Relaxed structures from a DFT study of one HCl molecule in organosilicate glass (SiCOH) with one methyl group to three Si (modelled as Si30C10O55H30)

They can include metastable forms, forms that only their symmetry keeps from distorting, and reference structures, such as a clean host or a free molecule. Many lattices were held, and may come from another functional. Learned potentials proposed many of the starting structures, and made any amorphous part.

A cell of the film with one added HCl (10 C, 1 Cl, 31 H, 55 O and 30 Si atoms), relaxed in r2SCAN+rVV10:
127
Lattice="11.9512 -0.0943 0.067 -0.0942 12.1278 0.0674 0.0664 0.0679 11.9111" pbc="T T T"
O 2.605 5.843 0.112
Si 2.769 2.343 0.2
H 5.244 7.21 0.167
Si 9.565 11.713 0.277
O 2.987 10.65 0.382
O 8.812 3.554 0.621
C 7.881 11.062 0.583
Si 8.398 5.132 0.67
O 3.501 1.053 0.846
O 9.76 6.03 0.831
Cl 5.367 8.344 0.803
H 7.912 10.025 0.931
O 1.853 3.007 1.335
O 0.357 6.839 1.262
H 7.345 11.661 1.325
O 11.57 4.269 1.482
Si 2.78 11.786 1.509
O 10.542 11.507 1.577
Si 11.067 5.777 1.743
O 1.184 12.017 1.697
H 6.315 4.912 1.916
O 11.543 1.781 2.111
Si 0.474 3.212 2.122
C 7.275 5.411 2.091
H 7.082 6.477 2.24
Si 11.791 0.198 2.279
H 7.709 5.004 3.011
H 4.613 11.052 2.981
H 4.318 2.534 3.052
H 9.728 8.58 3.056
C 3.534 11.202 3.076
H 5.313 1.086 3.248
O 10.655 5.947 3.297
H 3.087 10.227 3.304
H 11.464 8.492 3.387
H 8.646 10.966 3.359
H 6.029 2.683 3.476
H 10.623 10.027 3.539
C 5.125 2.084 3.642
O 0.848 3.589 3.639
C 10.525 8.957 3.705
H 5.446 5.977 3.793
H 8.089 0.371 3.895
H 3.335 11.867 3.92
O 11.665 12.016 3.93
H 7.037 11.015 4.09
C 8.054 11.421 4.155
H 4.769 7.31 4.722
O 2.709 5.041 4.776
C 5.228 6.32 4.807
Si 10.57 5.669 4.89
Si 1.265 4.351 4.995
O 10.783 2.019 5.149
O 9.627 4.381 5.207
Si 11.406 0.526 5.302
H 6.177 6.422 5.343
Si 4.751 2.138 5.44
O 0.123 5.443 5.355
Si 10.191 8.587 5.471
Si 4.091 5.161 5.645
O 9.943 6.969 5.624
O 3.303 1.487 5.841
Si 8.737 11.079 5.835
O 8.301 2.207 5.938
O 4.754 3.699 5.889
Si 9.736 2.95 5.964
O 8.912 9.458 6.046
O 0.808 0.703 6.112
O 10.225 11.708 6.072
O 1.391 3.29 6.21
O 5.856 1.313 6.292
H 4.466 8.975 6.4
O 11.498 8.975 6.358
Si 1.902 1.797 6.585
Si 7.359 1.262 6.876
O 7.769 11.837 6.919
H 4.305 10.626 7.019
O 3.704 5.707 7.114
C 4.466 9.582 7.311
O 10.251 3.134 7.482
Si 0.073 9.161 7.804
O 1.688 9.203 7.766
H 5.457 9.508 7.768
O 1.275 5.977 8.121
H 5.878 6.673 8.113
O 2.061 1.712 8.194
H 7.64 6.546 8.303
O 7.423 1.862 8.36
Si 2.861 6.015 8.428
Si 3.15 9.039 8.463
O 11.443 10.378 8.611
O 11.489 7.791 8.718
C 6.696 6.709 8.836
Si 10.678 3.665 8.944
O 10.756 5.283 8.932
O 3.296 7.483 8.951
H 5.133 0.439 9.084
Si 0.024 6.411 9.067
H 4.15 1.894 9.227
O 0.202 3.232 9.283
H 6.731 7.714 9.271
Si 1.083 1.895 9.479
O 0.063 0.659 9.579
Si 6.532 2.347 9.639
O 6.32 3.967 9.552
O 3.19 4.941 9.595
C 4.993 1.357 9.665
O 3.203 9.903 9.836
O 9.605 3.188 10.031
Si 11.615 11.139 10.021
Si 6.513 5.462 10.162
O 0.518 6.424 10.607
H 4.737 1.055 10.682
O 1.964 1.987 10.821
O 0.869 10.602 10.813
O 10.266 11.024 10.894
O 7.429 2.062 10.969
Si 3.717 5.055 11.123
O 5.18 5.769 11.116
O 7.783 5.581 11.16
Si 2.276 9.9 11.159
Si 8.934 2.529 11.344
H 7.367 11.149 11.566
O 3.908 3.555 11.705
O 1.966 8.405 11.675
O 9.762 1.249 11.825
Si 1.399 6.921 11.868

A cell of the film with one added HCl (10 C, 1 Cl, 31 H, 55 O and 30 Si atoms), relaxed in r2SCAN+rVV10:
127
Lattice="11.9512 -0.0943 0.067 -0.0942 12.1278 0.0674 0.0664 0.0679 11.9111" pbc="T T T"
O 2.615 5.861 0.096
Si 2.775 2.364 0.182
Si 9.561 11.704 0.309
O 3.006 10.64 0.38
O 8.777 3.578 0.612
Si 8.389 5.164 0.626
C 7.891 11.015 0.623
O 3.505 1.066 0.814
O 9.763 6.033 0.836
H 7.943 9.969 0.94
O 1.858 3.022 1.32
O 0.362 6.817 1.261
H 7.356 11.585 1.388
O 11.551 4.247 1.494
Si 2.82 11.794 1.499
O 10.57 11.483 1.581
Si 11.069 5.764 1.746
O 1.222 11.987 1.724
H 6.287 4.94 1.838
C 7.22 5.492 2
O 11.569 1.751 2.095
Si 0.48 3.196 2.113
H 6.974 6.557 2.066
Si 11.822 0.173 2.282
H 4.741 11.204 2.903
H 7.646 5.177 2.958
C 3.657 11.26 3.036
H 4.298 2.627 3.11
H 9.65 8.572 3.098
H 5.34 1.203 3.226
O 10.666 5.943 3.304
H 11.397 8.479 3.35
H 3.298 10.257 3.287
H 8.598 10.899 3.387
H 6.007 2.806 3.538
H 10.568 10.016 3.546
O 0.851 3.552 3.635
C 5.121 2.172 3.673
C 10.476 8.946 3.712
H 5.496 5.851 3.822
H 8.074 0.319 3.919
H 3.434 11.911 3.885
O 11.676 11.996 3.933
H 7.004 10.979 4.154
C 8.028 11.37 4.19
Cl 2.045 8.176 4.475
O 2.755 4.941 4.765
C 5.295 6.209 4.833
H 4.893 7.223 4.754
Si 10.602 5.642 4.893
Si 1.289 4.304 4.989
O 10.796 1.995 5.165
O 9.648 4.362 5.205
Si 11.415 0.501 5.306
H 1.158 8.691 5.27
O 0.153 5.403 5.352
H 6.246 6.253 5.373
Si 4.755 2.12 5.475
Si 10.19 8.563 5.482
O 9.988 6.944 5.645
Si 4.103 5.11 5.676
O 3.312 1.438 5.848
O 8.311 2.181 5.929
Si 8.742 11.048 5.861
Si 9.744 2.932 5.968
O 4.744 3.652 6.014
O 0.814 0.66 6.123
O 8.928 9.428 6.093
O 10.234 11.675 6.066
O 1.393 3.244 6.208
O 5.874 1.263 6.278
O 11.526 8.974 6.35
H 4.393 9.003 6.371
Si 1.911 1.756 6.588
Si 7.372 1.241 6.876
O 7.792 11.818 6.947
H 4.265 10.649 7.008
O 3.672 5.73 7.1
C 4.427 9.601 7.286
O 10.237 3.125 7.491
H 5.428 9.516 7.72
Si 0.045 9.168 7.832
O 1.656 9.228 7.791
O 1.251 5.99 8.117
H 5.862 6.693 8.079
O 2.064 1.678 8.197
H 7.625 6.556 8.24
O 7.431 1.856 8.352
Si 2.839 6.027 8.421
Si 3.134 9.053 8.46
O 11.399 10.38 8.625
O 11.449 7.786 8.712
C 6.692 6.732 8.788
O 10.74 5.273 8.948
O 3.272 7.498 8.938
H 5.065 0.538 8.991
Si 10.677 3.653 8.95
Si 0.003 6.409 9.07
H 4.136 2.012 9.246
H 6.74 7.742 9.208
O 0.216 3.237 9.256
Si 1.083 1.896 9.472
O 6.368 3.996 9.505
O 11.995 0.577 9.645
C 4.973 1.425 9.627
Si 6.537 2.377 9.615
O 3.176 4.958 9.587
O 3.197 9.908 9.838
Si 11.597 11.155 10.029
O 9.633 3.148 10.052
Si 6.519 5.496 10.13
H 4.735 1.076 10.634
O 0.509 6.442 10.604
O 1.955 1.994 10.816
O 0.865 10.624 10.807
O 10.252 11.042 10.906
O 7.413 2.071 10.955
Si 3.742 5.084 11.107
O 7.822 5.615 11.096
O 5.2 5.774 11.08
Si 2.266 9.909 11.159
Si 8.913 2.528 11.359
H 7.368 11.128 11.612
O 3.91 3.575 11.685
O 1.947 8.42 11.682
O 9.708 1.244 11.892
Si 1.401 6.923 11.866

A cell of the film with one added HCl (10 C, 1 Cl, 31 H, 55 O and 30 Si atoms), relaxed in r2SCAN+rVV10:
127
Lattice="11.9512 -0.0943 0.067 -0.0942 12.1278 0.0674 0.0664 0.0679 11.9111" pbc="T T T"
O 2.607 5.848 0.124
Si 2.775 2.349 0.177
Si 9.551 11.713 0.296
O 2.997 10.595 0.444
O 8.78 3.562 0.607
Si 8.369 5.142 0.63
C 7.869 11.04 0.576
O 3.495 1.039 0.799
O 9.731 6.027 0.844
H 7.91 9.995 0.9
O 0.324 6.835 1.232
O 1.849 2.993 1.318
H 7.327 11.616 1.331
O 11.561 4.263 1.474
Si 2.761 11.796 1.504
O 10.507 11.518 1.612
O 1.156 12.025 1.628
Si 11.052 5.77 1.734
H 6.272 4.877 1.845
C 7.194 5.446 2.004
O 11.536 1.787 2.124
Si 0.478 3.213 2.107
H 6.93 6.506 2.069
Si 11.788 0.203 2.272
H 7.63 5.141 2.962
H 4.273 2.582 3.084
H 9.786 8.567 3.061
H 4.535 11.13 3.08
C 3.462 11.337 3.13
H 5.347 1.183 3.2
O 10.672 5.938 3.297
Cl 2.636 7.829 3.317
H 11.521 8.487 3.413
H 8.63 10.916 3.351
H 5.976 2.801 3.512
H 2.964 10.427 3.477
C 5.106 2.146 3.649
O 0.892 3.602 3.615
H 10.669 10.018 3.554
C 10.575 8.947 3.718
H 5.5 5.894 3.85
H 2.617 6.638 3.841
H 8.075 0.326 3.875
O 11.716 12.016 3.921
H 3.281 12.106 3.884
H 7.025 10.97 4.094
C 8.042 11.378 4.146
O 2.742 5.055 4.788
Si 10.594 5.656 4.888
C 5.367 6.174 4.896
H 5.075 7.227 4.92
Si 1.291 4.331 4.989
O 10.811 2.011 5.146
O 9.648 4.37 5.2
Si 11.422 0.511 5.29
O 0.15 5.419 5.351
H 6.334 6.071 5.401
Si 4.744 2.088 5.451
Si 10.224 8.575 5.48
O 9.982 6.955 5.632
Si 4.122 5.112 5.707
O 3.313 1.397 5.843
Si 8.745 11.051 5.82
O 8.318 2.184 5.91
Si 9.749 2.936 5.952
O 4.69 3.622 5.984
O 8.928 9.434 6.04
O 10.231 11.688 6.034
O 0.805 0.678 6.127
O 1.45 3.257 6.181
O 5.881 1.264 6.254
H 4.376 9.018 6.375
O 11.511 8.977 6.386
Si 1.92 1.754 6.581
Si 7.379 1.24 6.854
O 7.794 11.818 6.912
H 4.289 10.652 7.042
O 3.702 5.71 7.137
C 4.439 9.598 7.301
O 10.246 3.121 7.476
H 5.448 9.488 7.709
Si 0.068 9.17 7.837
O 1.68 9.234 7.823
O 1.27 5.994 8.107
H 5.865 6.706 8.085
O 2.067 1.692 8.188
O 7.428 1.86 8.328
H 7.626 6.547 8.255
Si 2.85 6.025 8.446
Si 3.154 9.054 8.487
O 11.424 10.384 8.639
O 11.483 7.795 8.743
C 6.692 6.729 8.799
Si 10.68 3.663 8.932
O 10.75 5.281 8.914
H 5.101 0.491 9.017
O 3.293 7.494 8.956
Si 0.019 6.408 9.064
H 4.143 1.958 9.208
O 0.216 3.243 9.245
H 6.749 7.735 9.227
Si 1.083 1.903 9.464
O 6.345 3.989 9.495
O 11.997 0.586 9.647
C 4.984 1.399 9.619
Si 6.535 2.371 9.597
O 3.164 4.951 9.612
O 3.24 9.904 9.871
O 9.629 3.173 10.033
Si 11.622 11.158 10.038
Si 6.504 5.484 10.132
H 4.739 1.08 10.634
O 0.524 6.391 10.598
O 1.965 2.005 10.8
O 0.908 10.652 10.81
O 7.42 2.071 10.933
O 10.287 11.029 10.93
Si 3.734 5.076 11.131
O 7.806 5.59 11.099
O 5.192 5.766 11.089
Si 2.283 9.9 11.176
Si 8.919 2.532 11.336
O 1.933 8.403 11.646
H 7.361 11.151 11.557
O 3.914 3.566 11.706
O 9.726 1.248 11.846
Si 1.393 6.91 11.862

A cell of the film with one added HCl (10 C, 1 Cl, 31 H, 55 O and 30 Si atoms), relaxed in r2SCAN+rVV10:
127
Lattice="11.9512 -0.0943 0.067 -0.0942 12.1278 0.0674 0.0664 0.0679 11.9111" pbc="T T T"
O 2.62 5.847 0.097
Si 2.782 2.354 0.202
Si 9.585 11.745 0.349
O 3.012 10.632 0.387
O 8.743 3.577 0.614
Si 8.376 5.167 0.607
C 7.89 11.157 0.716
O 3.509 1.056 0.846
O 9.763 6.022 0.801
H 7.877 10.096 0.988
O 1.871 3.023 1.34
O 0.364 6.804 1.267
O 11.547 4.238 1.483
H 7.458 11.734 1.537
Si 2.82 11.778 1.512
O 10.582 11.496 1.627
Si 11.058 5.754 1.728
O 1.227 11.982 1.743
H 6.281 4.973 1.84
C 7.216 5.526 1.983
H 6.973 6.592 2.028
O 11.591 1.759 2.139
Si 0.49 3.21 2.125
Si 11.839 0.182 2.319
H 7.65 5.23 2.945
H 4.7 11.083 2.947
H 9.799 8.588 3.037
H 4.292 2.588 3.059
C 3.619 11.206 3.062
H 5.303 1.147 3.225
O 10.63 5.931 3.28
H 3.197 10.222 3.3
H 8.742 11.027 3.337
H 11.522 8.462 3.415
H 6.004 2.747 3.469
H 10.711 10.015 3.547
C 5.108 2.137 3.636
O 0.856 3.602 3.64
C 10.586 8.948 3.709
H 5.499 5.987 3.841
H 8.185 0.432 3.869
H 3.42 11.865 3.911
H 7.112 11.085 4.02
O 11.705 12.009 3.973
C 8.13 11.48 4.118
H 4.794 7.328 4.747
O 2.727 5.047 4.756
C 5.248 6.337 4.845
Si 10.572 5.671 4.878
Si 1.278 4.372 4.988
O 10.797 2.023 5.159
O 9.643 4.382 5.225
Si 11.43 0.537 5.332
O 0.135 5.47 5.331
Si 4.749 2.166 5.438
H 6.178 6.44 5.412
Si 10.197 8.584 5.464
O 9.937 6.97 5.608
Si 4.089 5.177 5.654
Si 8.771 11.093 5.796
O 3.307 1.514 5.85
O 8.317 2.204 5.947
O 4.765 3.72 5.909
Si 9.753 2.953 5.98
O 8.905 9.472 5.993
O 10.241 11.723 6.104
O 0.819 0.727 6.155
O 1.396 3.318 6.213
O 5.864 1.324 6.266
H 4.105 9.076 6.257
O 11.465 8.984 6.394
Si 1.913 1.832 6.605
Si 7.356 1.268 6.864
O 7.761 11.824 6.88
O 3.653 5.714 7.109
H 4.345 10.617 7.092
C 4.352 9.529 7.222
O 10.255 3.122 7.503
H 5.362 9.224 7.505
O 1.622 9.214 7.833
Si 0.012 9.16 7.852
H 5.842 6.456 7.99
O 1.231 5.976 8.123
H 7.604 6.28 8.127
O 2.076 1.753 8.212
H 7.446 10.872 8.348
O 7.423 1.791 8.37
Si 2.818 6.006 8.433
Si 3.108 9.027 8.469
C 6.69 6.538 8.674
O 11.427 7.776 8.739
O 11.37 10.368 8.663
Si 10.668 3.651 8.971
O 10.726 5.268 8.966
O 3.25 7.474 8.957
H 6.78 7.579 8.992
H 5.152 0.345 9.146
H 4.171 1.814 9.22
Si 11.94 6.311 9.151
O 0.197 3.234 9.309
Cl 7.156 10.197 9.425
Si 1.087 1.903 9.494
O 0.073 0.658 9.569
O 6.34 3.884 9.581
O 3.153 4.926 9.589
C 5.001 1.284 9.69
Si 6.542 2.271 9.666
O 3.207 9.889 9.842
O 9.598 3.152 10.05
Si 6.509 5.419 10.11
Si 11.6 11.151 10.053
O 0.51 6.427 10.614
H 4.724 1.013 10.71
O 1.959 1.978 10.841
O 0.876 10.616 10.822
O 7.454 1.97 10.982
O 5.195 5.755 11.048
O 10.271 11.065 10.957
Si 3.738 5.064 11.102
O 7.809 5.598 11.072
Si 2.276 9.898 11.163
Si 8.928 2.516 11.375
O 3.916 3.56 11.693
O 1.953 8.409 11.692
H 7.322 11.362 11.751
O 9.797 1.285 11.917
Si 1.405 6.912 11.87

A cell of the film with one added HCl (10 C, 1 Cl, 31 H, 55 O and 30 Si atoms), relaxed in r2SCAN+rVV10:
127
Lattice="11.9512 -0.0943 0.067 -0.0942 12.1278 0.0674 0.0664 0.0679 11.9111" pbc="T T T"
O 2.652 5.894 0.113
Si 2.789 2.413 0.182
Si 9.524 11.728 0.25
O 3.024 10.671 0.385
O 8.896 3.611 0.514
C 7.841 11.067 0.549
Si 8.448 5.199 0.582
O 3.489 1.098 0.816
O 9.797 6.089 0.826
H 7.881 10.025 0.882
O 1.884 3.09 1.32
O 0.398 6.882 1.263
H 7.31 11.657 1.3
O 11.577 4.318 1.51
Si 2.766 11.834 1.481
O 10.498 11.558 1.554
O 1.158 12.025 1.6
H 6.375 4.806 1.794
Si 11.101 5.835 1.753
H 8.718 2.713 1.918
O 11.569 1.819 2.011
C 7.273 5.41 1.972
Si 0.498 3.244 2.102
H 6.964 6.455 2.07
Si 11.783 0.235 2.215
Cl 8.347 1.917 2.894
H 7.721 5.09 2.919
H 4.567 11.196 3.042
H 9.625 8.598 3.146
C 3.478 11.298 3.084
H 5.141 1.311 3.171
H 3.977 2.643 3.23
O 10.692 6.019 3.306
H 3.06 10.311 3.314
H 11.375 8.609 3.397
H 8.347 10.951 3.401
H 5.704 2.939 3.5
O 0.87 3.551 3.634
H 10.454 10.091 3.606
C 4.886 2.235 3.689
O 11.805 -0.054 3.799
H 5.542 5.619 3.836
C 10.427 9.015 3.764
H 3.217 11.966 3.908
H 7.112 11.955 4.172
H 7.006 10.193 4.273
C 7.703 11.041 4.278
H 4.966 7.079 4.641
O 2.716 4.983 4.831
C 5.334 6.063 4.812
Si 10.588 5.669 4.887
Si 1.268 4.287 5.01
O 10.792 2.033 5.138
O 9.608 4.393 5.136
Si 11.361 0.519 5.239
O 0.122 5.378 5.362
H 6.277 6.123 5.367
Si 4.669 2.084 5.507
Si 10.197 8.589 5.538
Si 4.088 5.078 5.718
O 9.998 6.962 5.662
O 3.265 1.336 5.909
Si 9.727 2.97 5.916
Si 8.641 10.991 5.869
O 10.116 11.685 5.867
O 8.31 2.202 5.961
O 0.721 0.632 6.125
O 4.623 3.594 6.117
O 5.868 1.257 6.221
O 1.387 3.2 6.201
O 8.931 9.407 6.208
H 4.503 8.97 6.416
O 11.534 9.001 6.369
Si 1.847 1.697 6.601
Si 7.351 1.255 6.869
H 4.319 10.646 6.959
O 7.782 11.837 6.978
O 3.732 5.804 7.114
C 4.493 9.618 7.298
O 10.273 3.228 7.414
Si 0.103 9.22 7.816
O 1.715 9.281 7.769
H 5.483 9.575 7.762
O 1.299 6.022 8.122
H 5.883 6.824 8.101
O 1.997 1.631 8.21
O 7.368 1.883 8.341
H 7.645 6.677 8.263
Si 2.885 6.077 8.436
Si 3.176 9.1 8.461
O 11.461 10.444 8.607
O 11.536 7.853 8.748
C 6.711 6.839 8.813
H 4.963 0.687 8.927
Si 10.694 3.721 8.883
O 10.779 5.338 8.932
O 3.301 7.549 8.961
Si 0.054 6.46 9.074
O 0.203 3.264 9.239
H 4.074 2.163 9.287
H 6.763 7.836 9.264
O 6.362 4.085 9.446
Si 1.054 1.919 9.496
C 4.909 1.542 9.609
Si 6.491 2.463 9.582
O 3.225 5.005 9.599
O 11.964 0.614 9.744
O 3.232 9.965 9.836
O 9.596 3.203 9.929
Si 11.608 11.168 10.042
Si 6.537 5.562 10.116
H 4.7 1.145 10.605
O 0.548 6.453 10.615
O 1.96 2.074 10.813
O 0.884 10.634 10.809
O 7.379 2.184 10.926
O 10.254 11.004 10.9
Si 3.781 5.122 11.123
O 7.862 5.639 11.063
O 5.241 5.815 11.102
Si 8.92 2.559 11.234
Si 2.296 9.942 11.153
H 7.331 11.17 11.529
O 9.692 1.256 11.738
O 3.946 3.61 11.694
O 1.998 8.445 11.665
Si 1.44 6.958 11.866

A cell of the film with one added HCl (10 C, 1 Cl, 31 H, 55 O and 30 Si atoms), relaxed in r2SCAN+rVV10:
127
Lattice="11.9512 -0.0943 0.067 -0.0942 12.1278 0.0674 0.0664 0.0679 11.9111" pbc="T T T"
Si 1.534 6.893 0.084
O 2.128 8.397 0.112
O 9.684 1.373 0.164
O 2.802 5.883 0.198
Si 2.831 2.45 0.297
Si 9.614 11.873 0.385
Si 8.468 5.431 0.503
O 9.969 6.066 0.638
O 8.597 3.785 0.717
C 7.933 11.198 0.686
O 3.452 1.11 0.973
H 7.972 10.17 1.06
O 0.501 6.743 1.335
Si 2.803 11.729 1.368
H 7.369 11.807 1.397
O 2.023 3.23 1.451
O 11.569 4.201 1.462
H 7 3.457 1.643
H 6.361 6.137 1.582
O 10.659 11.56 1.609
Si 11.139 5.737 1.701
H 7.65 7.349 1.686
C 7.427 6.278 1.76
O 11.823 1.736 2.041
O 1.31 11.812 2.009
Si 0.578 3.251 2.145
H 3.596 9.645 2.217
H 4.918 10.823 2.285
Si 11.91 0.177 2.393
Cl 5.916 3.479 2.356
C 3.847 10.684 2.459
H 7.659 5.955 2.779
H 9.777 8.722 2.939
H 4.538 1.079 3.244
O 10.587 5.899 3.22
H 8.926 11.128 3.338
H 11.461 8.44 3.408
H 10.775 10.051 3.545
H 3.634 10.843 3.517
O 0.759 3.617 3.695
C 10.552 8.994 3.663
H 8.308 0.53 3.799
H 6.198 1.21 3.806
H 5.245 6.253 3.835
H 7.225 11.19 3.797
O 11.69 0.021 3.986
C 8.22 11.575 4.038
C 5.185 0.951 4.112
H 5.081 12.031 4.492
O 2.56 5.181 4.789
Si 10.441 5.685 4.83
C 5.177 6.294 4.926
Si 1.159 4.417 5.036
O 9.487 4.425 5.216
H 4.85 7.299 5.213
O 10.678 2.109 5.31
O 4.615 3.536 5.286
H 6.182 6.133 5.33
Si 11.312 0.62 5.44
O 11.925 5.382 5.431
Si 10.064 8.62 5.392
Si 4.011 5.02 5.532
O 9.773 7.008 5.485
Si 4.678 1.938 5.555
Si 8.663 11.164 5.775
O 8.786 9.529 5.91
O 3.199 1.448 6.027
O 8.199 2.294 6.13
Si 9.62 3.062 6.088
O 1.338 3.357 6.247
H 4.198 9.577 6.173
O 10.126 11.775 6.177
O 0.675 0.8 6.31
O 11.314 8.956 6.365
O 5.735 1.602 6.747
Si 1.816 1.88 6.72
O 7.579 11.87 6.784
Si 7.293 1.298 7.047
O 3.698 5.152 7.125
C 4.249 9.925 7.21
H 4.023 10.998 7.212
O 10.125 3.365 7.597
H 5.276 9.792 7.563
O 1.539 9.226 7.671
H 5.839 6.426 7.908
Si 11.882 9.038 7.858
H 7.606 6.394 8.049
O 1.307 5.897 8.145
O 2.054 1.875 8.319
Si 2.922 5.901 8.31
Si 3.041 9.026 8.256
O 3.414 7.442 8.361
O 7.541 1.639 8.602
C 6.673 6.572 8.597
O 11.244 10.32 8.626
O 11.472 7.712 8.692
H 6.674 7.618 8.92
Si 10.603 3.676 9.109
H 5.108 0.426 9.213
Si 0.143 6.422 9.157
H 4.18 1.917 9.344
O 10.904 5.251 9.271
O 11.932 2.859 9.486
O 6.458 3.901 9.539
Si 1.105 1.83 9.629
O 0.449 0.372 9.719
O 3.263 5.088 9.657
C 5 1.351 9.788
Si 6.578 2.285 9.766
O 3.049 9.597 9.774
Si 6.604 5.448 10.043
Si 11.568 10.996 10.058
O 9.471 3.276 10.173
O 0.803 6.663 10.618
H 4.738 1.07 10.809
O 0.6 10.066 10.768
O 7.956 5.711 10.917
O 10.238 11.246 10.931
O 1.92 2.113 10.983
O 5.353 5.751 11.075
Si 2.157 9.794 11.097
O 7.379 2.074 11.177
Si 3.874 5.105 11.151
Si 8.851 2.654 11.522
H 7.45 11.262 11.65
O 3.997 3.572 11.67
O 2.787 11.062 11.841

A cell of the film (10 C, 30 H, 55 O and 30 Si atoms), relaxed in r2SCAN+rVV10:
125
Lattice="11.9512 -0.0943 0.067 -0.0942 12.1278 0.0674 0.0664 0.0679 11.9111" pbc="T T T"
O 2.623 5.841 0.111
Si 2.782 2.347 0.194
Si 9.555 11.707 0.29
O 3.006 10.61 0.413
O 8.792 3.569 0.605
Si 8.397 5.153 0.624
C 7.876 11.031 0.582
O 3.502 1.039 0.823
O 9.768 6.03 0.824
H 7.92 9.989 0.915
O 1.867 2.996 1.341
O 0.368 6.824 1.265
H 7.334 11.613 1.333
O 11.575 4.257 1.475
Si 2.78 11.782 1.506
O 10.531 11.503 1.591
Si 11.073 5.765 1.738
O 1.179 12.001 1.669
H 6.313 4.89 1.856
C 7.232 5.468 2.005
O 11.551 1.773 2.102
Si 0.484 3.204 2.116
H 6.96 6.526 2.061
Si 11.796 0.191 2.273
H 7.674 5.174 2.963
H 4.597 11.089 3.021
H 4.273 2.59 3.088
H 9.783 8.575 3.053
C 3.516 11.243 3.097
H 5.294 1.152 3.22
O 10.661 5.934 3.292
H 8.658 10.928 3.346
H 11.512 8.474 3.409
H 3.062 10.279 3.356
H 5.989 2.752 3.487
C 5.097 2.135 3.65
O 0.856 3.578 3.635
H 10.678 10.014 3.556
C 10.572 8.945 3.715
H 5.533 5.876 3.846
H 8.135 0.351 3.868
H 3.31 11.936 3.917
O 11.692 12.012 3.925
H 7.048 11.02 4.073
C 8.074 11.402 4.136
H 4.824 7.25 4.695
O 2.731 5.013 4.781
C 5.272 6.261 4.834
Si 10.585 5.653 4.885
Si 1.28 4.334 4.993
O 10.797 2.004 5.152
O 9.642 4.367 5.2
Si 11.42 0.511 5.299
O 0.14 5.431 5.348
H 6.197 6.377 5.408
Si 4.75 2.128 5.455
Si 10.21 8.57 5.475
O 9.961 6.953 5.622
Si 4.099 5.137 5.673
Si 8.749 11.058 5.819
O 3.309 1.458 5.852
O 8.312 2.19 5.927
Si 9.746 2.937 5.961
O 4.745 3.673 5.957
O 8.919 9.438 6.03
O 0.814 0.682 6.119
O 10.238 11.684 6.056
O 1.399 3.269 6.206
O 5.871 1.286 6.269
H 4.469 8.938 6.423
O 11.501 8.965 6.381
Si 1.908 1.778 6.59
Si 7.371 1.241 6.861
O 7.782 11.816 6.901
H 4.285 10.602 6.999
O 3.694 5.722 7.119
C 4.461 9.568 7.317
O 10.251 3.128 7.481
Si 0.072 9.157 7.828
O 1.685 9.208 7.79
H 5.453 9.518 7.775
O 1.269 5.973 8.126
H 5.868 6.7 8.086
O 2.06 1.697 8.198
O 7.432 1.833 8.348
H 7.631 6.563 8.253
Si 2.854 6.01 8.441
Si 3.15 9.033 8.479
O 11.442 10.376 8.633
O 11.49 7.787 8.742
C 6.695 6.734 8.798
Si 10.678 3.658 8.943
O 10.749 5.277 8.938
H 5.035 0.563 8.958
O 3.284 7.479 8.968
Si 0.02 6.401 9.077
H 6.741 7.74 9.228
H 4.131 2.041 9.268
O 0.207 3.234 9.272
Si 1.085 1.898 9.48
O 6.376 3.991 9.489
O 0.059 0.665 9.593
C 4.966 1.434 9.618
Si 6.539 2.371 9.605
O 3.185 4.934 9.602
O 3.213 9.898 9.854
O 9.615 3.161 10.031
Si 11.619 11.145 10.036
Si 6.522 5.486 10.13
H 4.742 1.063 10.621
O 0.52 6.405 10.615
O 1.964 1.999 10.82
O 0.883 10.619 10.826
O 10.272 11.026 10.911
O 7.411 2.072 10.95
Si 3.75 5.064 11.122
O 7.824 5.601 11.097
O 5.208 5.755 11.087
Si 2.277 9.893 11.172
Si 8.915 2.529 11.342
H 7.368 11.133 11.562
O 3.922 3.558 11.708
O 1.958 8.398 11.675
O 9.721 1.243 11.851
Si 1.409 6.905 11.869
